Relaxed crystal structures

Ni2TaSi (I4/mmm), relaxed in r2SCAN:
{"group": "I4/mmm", "cell": {"a": 4.061, "c": 12.19}, "sites": [["Ni", "4d", 0, 0.5, 0.25], ["Ni", "4e", 0, 0, 0.1365], ["Ta", "4c", 0, 0.5, 0], ["Si", "4e", 0, 0, 0.3448]]}

Ni2TaSi (P63/mmc), relaxed in r2SCAN:
{"group": "P6_3/mmc", "cell": {"a": 3.887, "c": 7.764}, "sites": [["Ta", "2c", "1/3", "2/3", 0.25], ["Si", "2a", 0, 0, 0], ["Ni", "4f", "1/3", "2/3", 0.5868]]}

Ni2TaSi (Pnma), relaxed in r2SCAN:
{"group": "Pnma", "cell": {"a": 6.737, "b": 6.233, "c": 4.8}, "sites": [["Ta", "4c", 0.0459, 0.25, 0.1367], ["Ni", "8d", 0.1827, 0.0494, 0.6027], ["Si", "4c", 0.3963, 0.25, 0.8554]]}

Ni2TaSi (Cmcm), relaxed in r2SCAN:
{"group": "Cmcm", "cell": {"a": 3.595, "b": 8.979, "c": 6.237}, "sites": [["Ta", "4c", 0, 0.0664, 0.25], ["Si", "4c", 0, 0.782, 0.25], ["Ni", "8f", 0, 0.3652, 0.0517]]}

Ni2TaSi (P63/mmc), relaxed in r2SCAN:
{"group": "P6_3/mmc", "cell": {"a": 4.841, "c": 14.655}, "sites": [["Ta", "2c", "1/3", "2/3", 0.25], ["Ta", "4f", "1/3", "2/3", 0.0418], ["Si", "2a", 0, 0, 0], ["Si", "2b", 0, 0, 0.25], ["Si", "2d", "1/3", "2/3", 0.75], ["Ni", "12k", 0.8316, 0.6632, 0.1257]]}

Ni2TaSi (P63mc), relaxed in r2SCAN:
{"group": "P6_3mc", "cell": {"a": 8.012, "c": 17.777}, "sites": [["Si", "2a", 0, 0, 0], ["Si", "6c", 0.4996, 0.5004, -0.0019], ["Ni", "6c", 0.8423, 0.1577, 0.0385], ["Ni", "6c", 0.8459, 0.1541, 0.4565], ["Ni", "2a", 0, 0, 0.1324], ["Ni", "2a", 0, 0, 0.3703], ["Ni", "2b", "1/3", "2/3", 0.0002], ["Ni", "2b", "1/3", "2/3", 0.4987], ["Ta", "6c", 0.1785, 0.8215, 0.1016], ["Ta", "6c", 0.1988, 0.8012, 0.3915], ["Ni", "6c", 0.5571, 0.4429, 0.119], ["Ni", "6c", 0.5578, 0.4422, 0.3785], ["Si", "6c", 0.8356, 0.1644, 0.1788], ["Si", "6c", 0.8385, 0.1615, 0.3225], ["Ta", "6c", 0.4631, 0.5369, 0.2518], ["Ni", "6c", 0.1112, 0.8888, 0.2502], ["Ta", "2b", "1/3", "2/3", 0.7492], ["Ni", "2b", "1/3", "2/3", 0.1483]]}

Ni2TaSi (Imm2), relaxed in r2SCAN:
{"group": "Imm2", "cell": {"a": 62.759, "b": 3.66, "c": 6.973}, "sites": [["Ta", "2a", 0, 0, 0.1243], ["Ta", "2a", 0, 0, 0.63], ["Ni", "2b", 0, 0.5, 0.379], ["Ni", "2b", 0, 0.5, 0.8753], ["Ni", "4c", 0.0294, 0.5, 0.1276], ["Ni", "4c", 0.0289, 0, 0.3782], ["Ni", "4c", 0.0302, 0.5, 0.6279], ["Ni", "4c", 0.0303, 0, 0.8774], ["Ni", "4c", 0.0602, 0, 0.1538], ["Ni", "4c", 0.0624, 0, 0.5805], ["Si", "4c", 0.0534, 0.5, 0.3745], ["Ta", "4c", 0.0589, 0.5, 0.8802], ["Ni", "4c", 0.0852, 0, 0.863], ["Ni", "4c", 0.0869, 0.5, 0.2358], ["Ni", "4c", 0.0912, 0.5, 0.6213], ["Si", "4c", 0.0965, 0, 0.4237], ["Si", "4c", 0.1048, 0.5, 0.9415], ["Ni", "4c", 0.1126, 0, 0.1196], ["Ta", "4c", 0.1244, 0, 0.7173], ["Ta", "4c", 0.1281, 0.5, 0.3796], ["Ni", "4c", 0.1416, 0.5, 0.9818], ["Si", "4c", 0.1483, 0, 0.1701], ["Si", "4c", 0.1544, 0.5, 0.6701], ["Ni", "4c", 0.1607, 0, 0.4848], ["Ta", "4c", 0.1743, 0, 0.8774], ["Ta", "4c", 0.1775, 0.5, 0.2296], ["Ni", "4c", 0.1912, 0.5, 0.6226], ["Si", "4c", 0.1974, 0, 0.438], ["Si", "4c", 0.2038, 0.5, 0.9382], ["Ni", "4c", 0.21, 0, 0.1227], ["Ta", "4c", 0.2237, 0, 0.7295], ["Ta", "4c", 0.2269, 0.5, 0.3765], ["Ni", "4c", 0.2407, 0.5, 0.9831], ["Si", "4c", 0.2468, 0, 0.1677]]}

Ni2TaSi (Pmn21), relaxed in r2SCAN:
{"group": "Pmn2_1", "cell": {"a": 3.651, "b": 39.309, "c": 6.983}, "sites": [["Ta", "2a", 0, 0.023, 0.126], ["Ni", "2a", 0, 0.0238, 0.6293], ["Ni", "2a", 0.5, 0.0235, 0.3812], ["Ni", "2a", 0.5, 0.0237, 0.8743], ["Ni", "2a", 0.5, 0.07, 0.1281], ["Ni", "2a", 0, 0.0681, 0.388], ["Ni", "2a", 0.5, 0.0705, 0.6307], ["Ni", "2a", 0, 0.0701, 0.868], ["Ni", "2a", 0, 0.1159, 0.1529], ["Ni", "2a", 0, 0.1215, 0.5859], ["Si", "2a", 0.5, 0.1065, 0.379], ["Ta", "2a", 0.5, 0.1154, 0.8792], ["Ni", "2a", 0, 0.1578, 0.871], ["Ni", "2a", 0.5, 0.1599, 0.2407], ["Ni", "2a", 0.5, 0.1678, 0.6272], ["Si", "2a", 0, 0.1759, 0.4288], ["Si", "2a", 0.5, 0.1892, 0.9479], ["Ni", "2a", 0, 0.2018, 0.1259], ["Ta", "2a", 0, 0.2203, 0.7233], ["Ta", "2a", 0.5, 0.2263, 0.3851], ["Ni", "2a", 0.5, 0.2479, 0.9874], ["Si", "2a", 0, 0.2586, 0.1759], ["Si", "2a", 0.5, 0.2684, 0.6758], ["Ni", "2a", 0, 0.2785, 0.4903], ["Ta", "2a", 0, 0.3002, 0.8832], ["Ta", "2a", 0.5, 0.3053, 0.2347], ["Ni", "2a", 0.5, 0.3272, 0.6279], ["Si", "2a", 0, 0.3371, 0.4432], ["Si", "2a", 0.5, 0.3474, 0.9433], ["Ni", "2a", 0, 0.3572, 0.1281], ["Ta", "2a", 0, 0.379, 0.7345], ["Ta", "2a", 0.5, 0.3843, 0.382], ["Ni", "2a", 0.5, 0.4062, 0.9881], ["Si", "2a", 0, 0.4159, 0.1731], ["Si", "2a", 0.5, 0.4262, 0.6733], ["Ni", "2a", 0, 0.436, 0.4884], ["Ta", "2a", 0, 0.458, 0.8821], ["Ta", "2a", 0.5, 0.4632, 0.2343], ["Ni", "2a", 0.5, 0.485, 0.6281], ["Si", "2a", 0, 0.4948, 0.4431]]}

TaNi3Si (Imm2), no spin, relaxed in r2SCAN:
{"group": "Imm2", "cell": {"a": 38.091, "b": 3.658, "c": 6.932}, "sites": [["Ta", "2a", 0, 0, 0.1243], ["Ta", "2a", 0, 0, 0.6299], ["Ni", "2b", 0, 0.5, 0.379], ["Ni", "2b", 0, 0.5, 0.8751], ["Ni", "4c", 0.0486, 0.5, 0.1273], ["Ni", "4c", 0.0478, 0, 0.3783], ["Ni", "4c", 0.0499, 0.5, 0.6278], ["Ni", "4c", 0.0503, 0, 0.8772], ["Ni", "4c", 0.0997, 0, 0.1545], ["Ni", "4c", 0.1033, 0, 0.5797], ["Si", "4c", 0.0883, 0.5, 0.374], ["Ta", "4c", 0.0973, 0.5, 0.8802], ["Ni", "4c", 0.1408, 0, 0.8634], ["Ni", "4c", 0.1438, 0.5, 0.2356], ["Ni", "4c", 0.1509, 0.5, 0.6211], ["Si", "4c", 0.1597, 0, 0.4238], ["Si", "4c", 0.1731, 0.5, 0.9412], ["Ni", "4c", 0.1865, 0, 0.1189], ["Ta", "4c", 0.2058, 0, 0.7177], ["Ta", "4c", 0.2118, 0.5, 0.3805], ["Ni", "4c", 0.2337, 0.5, 0.9837], ["Si", "4c", 0.2452, 0, 0.1723]]}

Ni2TaSi (P21), relaxed in r2SCAN:
{"group": "P2_1", "cell": {"a": 7.935, "b": 8.233, "c": 9.024, "beta": 90.09}, "sites": [["Ni", "2a", 0.004, 0, 0.0012], ["Ni", "2a", 0.0042, 0.6587, 0.4975], ["Ni", "2a", 0.104, 0.9063, 0.4288], ["Ni", "2a", 0.2478, 0.742, 0.6728], ["Ni", "2a", 0.2508, 0.1657, 0.3517], ["Ni", "2a", 0.2511, 0.5868, 0.1264], ["Ni", "2a", 0.2561, 0.4917, 0.8604], ["Ni", "2a", 0.2558, 0.9956, 0.8488], ["Ni", "2a", 0.2565, 0.9129, 0.1577], ["Ni", "2a", 0.3975, 0.9088, 0.4263], ["Ni", "2a", 0.4093, 0.7471, 0.9325], ["Ni", "2a", 0.496, 0.661, 0.4943], ["Ta", "2a", 0.0413, 0.4082, 0.299], ["Ta", "2a", 0.0487, 0.2489, 0.7901], ["Ta", "2a", 0.2338, 0.2458, 0.0644], ["Ta", "2a", 0.2487, 0.4143, 0.5678], ["Ta", "2a", 0.4564, 0.2488, 0.792], ["Ta", "2a", 0.4567, 0.4069, 0.3055], ["Si", "2a", 0.0019, 0.0759, 0.2521], ["Si", "2a", 0.1202, 0.7575, 0.9438], ["Si", "2a", 0.2489, 0.6681, 0.3662], ["Si", "2a", 0.25, 0.075, 0.6065], ["Si", "2a", 0.498, 0.5821, 0.7429], ["Si", "2a", 0.4975, 0.4948, 0.0123]]}

Ni2TaSi (Pmc21), relaxed in r2SCAN:
{"group": "Pmc2_1", "cell": {"a": 4.746, "b": 8.243, "c": 7.564}, "sites": [["Ni", "2a", 0, 0.1735, 0], ["Ni", "2b", 0.5, 0.1695, 0.1927], ["Ni", "4c", 0.2484, 0.4289, 0.9971], ["Ni", "4c", 0.2522, 0.0809, 0.501], ["Ta", "2a", 0, 0.3258, 0.298], ["Ta", "2a", 0, 0.3313, 0.6932], ["Ta", "2b", 0.5, 0.1648, 0.8321], ["Si", "2a", 0, 0.0016, 0.2472], ["Si", "2b", 0.5, 0.3111, 0.4979], ["Si", "2b", 0.5, 0.4984, 0.7461]]}
